Relaxed structures: Cs3Na3As2

In Cs3Na3As2, one Na atom in 12 was replaced by Mg, Cd or Pb. All runs used one cell of 32 atoms, in which the atoms and the lattice relaxed.

Cs3Na3As2 (R-3m), relaxed in SG4 (VASP):
{"group": "R-3m", "cell": {"a": 6.647, "c": 24.721}, "sites": [["As", "6c", 0, 0, 0.2523], ["Cs", "3a", 0, 0, 0], ["Cs", "6c", 0, 0, 0.3944], ["Na", "9d", 0, 0.5, 0.5]]}

Cs3Na3As2 (R-3m), relaxed in HISS (our DFT code):
{"group": "R-3m", "cell": {"a": 6.724, "c": 25.012}, "sites": [["As", "6c", 0, 0, 0.2496], ["Cs", "3a", 0, 0, 0], ["Cs", "6c", 0, 0, 0.3924], ["Na", "9d", 0, 0.5, 0.5]]}

Mg substituting for Na in Cs3Na3As2 (R-3m), 1 in 12, relaxed in r2SCAN (our DFT code):
{"group": "C2/m", "cell": {"a": 18.39, "b": 13.637, "c": 11.342, "beta": 110.81}, "sites": [["As", "4i", 0.0008, 0.5, 0.7791], ["As", "4i", 0.0012, 0, 0.2565], ["As", "8j", 0.2474, 0.2608, 0.7474], ["Cs", "4h", 0, 0.2097, 0.5], ["Cs", "4i", 0.1306, 0.5, 0.5885], ["Cs", "4i", 0.1592, 0, 0.6311], ["Cs", "4i", 0.237, 0.5, 0.9621], ["Cs", "8j", 0.1077, 0.2407, 0.8974], ["Mg", "2b", 0, 0.5, 0], ["Na", "2a", 0, 0, 0], ["Na", "4f", 0.25, 0.25, 0.5], ["Na", "8j", 0.1258, 0.3684, 0.2337], ["Na", "8j", 0.1272, 0.1206, 0.2577]]}

Mg substituting for Na in Cs3Na3As2 (R-3m), 1 in 12, relaxed in PBEsol (our DFT code):
{"group": "C2/m", "cell": {"a": 18.191, "b": 13.39, "c": 11.179, "beta": 110.77}, "sites": [["As", "4i", 0.0008, 0, 0.7404], ["As", "4i", 0.005, 0.5, 0.7782], ["As", "8j", 0.2465, 0.2599, 0.7506], ["Cs", "4h", 0, 0.2076, 0.5], ["Cs", "4i", 0.1319, 0.5, 0.5894], ["Cs", "4i", 0.1607, 0, 0.632], ["Cs", "4i", 0.2363, 0.5, 0.9643], ["Cs", "8j", 0.1072, 0.2406, 0.8979], ["Mg", "2b", 0, 0.5, 0], ["Na", "2a", 0, 0, 0], ["Na", "4f", 0.25, 0.25, 0.5], ["Na", "8j", 0.1245, 0.3686, 0.2355], ["Na", "8j", 0.1269, 0.1207, 0.2575]]}

Mg substituting for Na in Cs3Na3As2 (R-3m), 1 in 12, relaxed in SG4 (VASP):
{"group": "C2/m", "cell": {"a": 18.195, "b": 13.462, "c": 11.218, "beta": 110.88}, "sites": [["As", "4i", 0.0007, 0, 0.7401], ["As", "4i", 0.0038, 0.5, 0.7779], ["As", "8j", 0.2445, 0.2615, 0.7494], ["Cs", "4h", 0, 0.2103, 0.5], ["Cs", "4i", 0.1311, 0.5, 0.5862], ["Cs", "4i", 0.1601, 0, 0.6307], ["Cs", "4i", 0.2354, 0.5, 0.9607], ["Cs", "8j", 0.1065, 0.2401, 0.8988], ["Mg", "2b", 0, 0.5, 0], ["Na", "2a", 0, 0, 0], ["Na", "4f", 0.25, 0.25, 0.5], ["Na", "8j", 0.126, 0.3682, 0.2338], ["Na", "8j", 0.1276, 0.1204, 0.2585]]}

Mg substituting for Na in Cs3Na3As2 (R-3m), 1 in 12, relaxed in HSE06 (our DFT code):
{"group": "C2/m", "cell": {"a": 18.411, "b": 13.668, "c": 11.369, "beta": 110.24}, "sites": [["As", "4i", 0.0003, 0, 0.2562], ["As", "4i", 0.0007, 0.5, 0.7797], ["As", "8j", 0.2475, 0.2614, 0.7477], ["Cs", "4h", 0, 0.206, 0.5], ["Cs", "4i", 0.1311, 0.5, 0.5878], ["Cs", "4i", 0.1615, 0, 0.6347], ["Cs", "4i", 0.2359, 0.5, 0.9578], ["Cs", "8j", 0.1076, 0.2402, 0.8974], ["Mg", "2b", 0, 0.5, 0], ["Na", "2a", 0, 0, 0], ["Na", "4f", 0.25, 0.25, 0.5], ["Na", "8j", 0.1257, 0.3678, 0.2337], ["Na", "8j", 0.1268, 0.1204, 0.2579]]}

Cd substituting for Na in Cs3Na3As2 (R-3m), 1 in 12, spin-polarized, relaxed in r2SCAN (our DFT code):
{"group": "C2/m", "cell": {"a": 18.338, "b": 13.649, "c": 11.35, "beta": 111.24}, "sites": [["As", "4i", 0.0003, 0, 0.2557], ["As", "4i", 0.0032, 0.5, 0.7782], ["As", "8j", 0.2486, 0.2586, 0.7487], ["Cd", "2b", 0, 0.5, 0], ["Cs", "4h", 0, 0.209, 0.5], ["Cs", "4i", 0.1331, 0.5, 0.5898], ["Cs", "4i", 0.1593, 0, 0.6293], ["Cs", "4i", 0.2385, 0.5, 0.9676], ["Cs", "8j", 0.1076, 0.2423, 0.897], ["Na", "2a", 0, 0, 0], ["Na", "4f", 0.25, 0.25, 0.5], ["Na", "8j", 0.124, 0.3695, 0.2316], ["Na", "8j", 0.127, 0.1209, 0.2581]]}

Cd substituting for Na in Cs3Na3As2 (R-3m), 1 in 12, spin-polarized, relaxed in PBEsol (our DFT code):
{"group": "C2/m", "cell": {"a": 18.134, "b": 13.431, "c": 11.196, "beta": 111.37}, "sites": [["As", "4i", 0.0019, 0, 0.7411], ["As", "4i", 0.0057, 0.5, 0.7785], ["As", "8j", 0.2463, 0.2607, 0.7504], ["Cd", "2b", 0, 0.5, 0], ["Cs", "4h", 0, 0.207, 0.5], ["Cs", "4i", 0.1321, 0.5, 0.587], ["Cs", "4i", 0.161, 0, 0.6313], ["Cs", "4i", 0.2373, 0.5, 0.9627], ["Cs", "8j", 0.1073, 0.2412, 0.898], ["Na", "2a", 0, 0, 0], ["Na", "4f", 0.25, 0.25, 0.5], ["Na", "8j", 0.1241, 0.3684, 0.2319], ["Na", "8j", 0.127, 0.1203, 0.2597]]}

Pb substituting for Na in Cs3Na3As2 (R-3m), 1 in 12, spin-polarized, relaxed in r2SCAN (our DFT code) (doubtful: the cell's symmetry or starting geometry may have kept it from a lower structure):
{"group": "C2/m", "cell": {"a": 18.294, "b": 13.44, "c": 11.398, "beta": 111.75}, "sites": [["As", "4i", 0.002, 0.5, 0.2586], ["As", "4i", 0.0021, 0, 0.2532], ["As", "8j", 0.2467, 0.2547, 0.7468], ["Cs", "4h", 0, 0.2374, 0.5], ["Cs", "4i", 0.143, 0.5, 0.5954], ["Cs", "4i", 0.1483, 0, 0.617], ["Cs", "4i", 0.235, 0.5, 0.9786], ["Cs", "8j", 0.1053, 0.2459, 0.8953], ["Na", "2a", 0, 0, 0], ["Na", "4f", 0.25, 0.25, 0.5], ["Na", "8j", 0.1239, 0.3733, 0.2284], ["Na", "8j", 0.1273, 0.1234, 0.2534], ["Pb", "2b", 0, 0.5, 0]]}

Pb substituting for Na in Cs3Na3As2 (R-3m), 1 in 12, spin-polarized, relaxed in PBEsol (our DFT code) (doubtful: the cell's symmetry or starting geometry may have kept it from a lower structure):
{"group": "C2/m", "cell": {"a": 18.054, "b": 13.261, "c": 11.263, "beta": 111.87}, "sites": [["As", "4i", 0, 0.5, 0.7448], ["As", "4i", 0, 0, 0.7435], ["As", "8j", 0.2434, 0.258, 0.7475], ["Cs", "4h", 0, 0.2312, 0.5], ["Cs", "4i", 0.1397, 0.5, 0.5905], ["Cs", "4i", 0.1517, 0, 0.6211], ["Cs", "4i", 0.233, 0.5, 0.9691], ["Cs", "8j", 0.1047, 0.2444, 0.8965], ["Na", "2a", 0, 0, 0], ["Na", "4f", 0.25, 0.25, 0.5], ["Na", "8j", 0.1253, 0.3715, 0.2282], ["Na", "8j", 0.1279, 0.1222, 0.2555], ["Pb", "2b", 0, 0.5, 0]]}

Pb substituting for Na in Cs3Na3As2 (R-3m), 1 in 12, spin-polarized, relaxed in HISS (our DFT code) (doubtful: the cell's symmetry or starting geometry may have kept it from a lower structure):
{"group": "C2/m", "cell": {"a": 18.342, "b": 13.41, "c": 11.385, "beta": 111.53}, "sites": [["As", "4i", 0.0022, 0.5, 0.2572], ["As", "4i", 0.0031, 0, 0.254], ["As", "8j", 0.2467, 0.2554, 0.7467], ["Cs", "4h", 0, 0.2345, 0.5], ["Cs", "4i", 0.1415, 0.5, 0.5952], ["Cs", "4i", 0.1485, 0, 0.6204], ["Cs", "4i", 0.2316, 0.5, 0.9736], ["Cs", "8j", 0.1061, 0.2445, 0.895], ["Na", "2a", 0, 0, 0], ["Na", "4f", 0.25, 0.25, 0.5], ["Na", "8j", 0.1245, 0.3728, 0.2291], ["Na", "8j", 0.1277, 0.1231, 0.254], ["Pb", "2b", 0, 0.5, 0]]}

Pb substituting for Na in Cs3Na3As2 (R-3m), 1 in 12, spin-polarized, relaxed in HSE06 (our DFT code) (doubtful: the cell's symmetry or starting geometry may have kept it from a lower structure):
{"group": "C2/m", "cell": {"a": 18.315, "b": 13.475, "c": 11.4, "beta": 111.27}, "sites": [["As", "4i", 0.0018, 0.5, 0.2568], ["As", "4i", 0.0024, 0, 0.2543], ["As", "8j", 0.2462, 0.2556, 0.7468], ["Cs", "4h", 0, 0.2345, 0.5], ["Cs", "4i", 0.1425, 0.5, 0.5931], ["Cs", "4i", 0.15, 0, 0.62], ["Cs", "4i", 0.2314, 0.5, 0.9725], ["Cs", "8j", 0.1052, 0.2438, 0.8959], ["Na", "2a", 0, 0, 0], ["Na", "4f", 0.25, 0.25, 0.5], ["Na", "8j", 0.1245, 0.3725, 0.2292], ["Na", "8j", 0.1277, 0.123, 0.2542], ["Pb", "2b", 0, 0.5, 0]]}
